Relaxed crystal structures

CdSeO3 (Pnma), relaxed in r2SCAN:
{"group": "Pnma", "cell": {"a": 6.327, "b": 8.121, "c": 5.303}, "sites": [["Cd", "4b", 0, 0, 0.5], ["Se", "4c", 0.0293, 0.25, 0.9831], ["O", "4c", 0.0892, 0.25, 0.2974], ["O", "8d", 0.175, 0.0873, 0.8693]]}

CdSO3 (Pnma), relaxed in r2SCAN:
{"group": "Pnma", "cell": {"a": 6.427, "b": 8.027, "c": 5.042}, "sites": [["Cd", "4b", 0, 0, 0.5], ["S", "4c", 0.0555, 0.25, 0.981], ["O", "4c", 0.0906, 0.25, 0.284], ["O", "8d", 0.1779, 0.0966, 0.8814]]}

CdCO3 (Pnma), relaxed in r2SCAN:
{"group": "Pmcn", "cell": {"a": 5.042, "b": 7.504, "c": 5.709}, "sites": [["Cd", "4c", 0.25, 0.4071, 0.7665], ["C", "4c", 0.25, 0.7718, 0.9169], ["O", "4c", 0.25, 0.9404, 0.9118], ["O", "8d", 0.4703, 0.6825, 0.9093]]}

CdCO3 (Pnma), relaxed in r2SCAN:
{"group": "Pnma", "cell": {"a": 6.458, "b": 8.134, "c": 4.503}, "sites": [["Cd", "4a", 0, 0, 0], ["C", "4c", 0.1336, 0.25, 0.4822], ["O", "4c", 0.046, 0.25, 0.226], ["O", "8d", 0.1784, 0.1121, 0.6064]]}

CdSeO3 (P213), relaxed in r2SCAN:
{"group": "P2_13", "cell": {"a": 6.538}, "sites": [["Cd", "4a", 0.0774, 0.0774, 0.0774], ["Se", "4a", 0.3968, 0.3968, 0.3968], ["O", "12b", 0.2817, 0.6109, 0.4964]]}

Cd2(CO3)(SeO3) (P21/m), relaxed in r2SCAN:
{"group": "P2_1/m", "cell": {"a": 6.298, "b": 8.171, "c": 4.968, "beta": 90.05}, "sites": [["Cd", "2a", 0, 0, 0], ["Cd", "2d", 0.5, 0, 0.5], ["Se", "2e", 0.0309, 0.25, 0.5151], ["O", "2e", 0.0856, 0.25, 0.1794], ["O", "4f", 0.1783, 0.0873, 0.6244], ["C", "2e", 0.6331, 0.25, 0.0125], ["O", "2e", 0.5753, 0.25, 0.2615], ["O", "4f", 0.6673, 0.1128, 0.8902]]}

CdSeO3 (R3c), relaxed in r2SCAN:
{"group": "R3c", "cell": {"a": 5.334, "c": 16.897}, "sites": [["Cd", "6a", 0, 0, 0], ["Se", "6a", 0, 0, 0.2861], ["O", "18b", 0.2982, 0.0113, 0.2433]]}
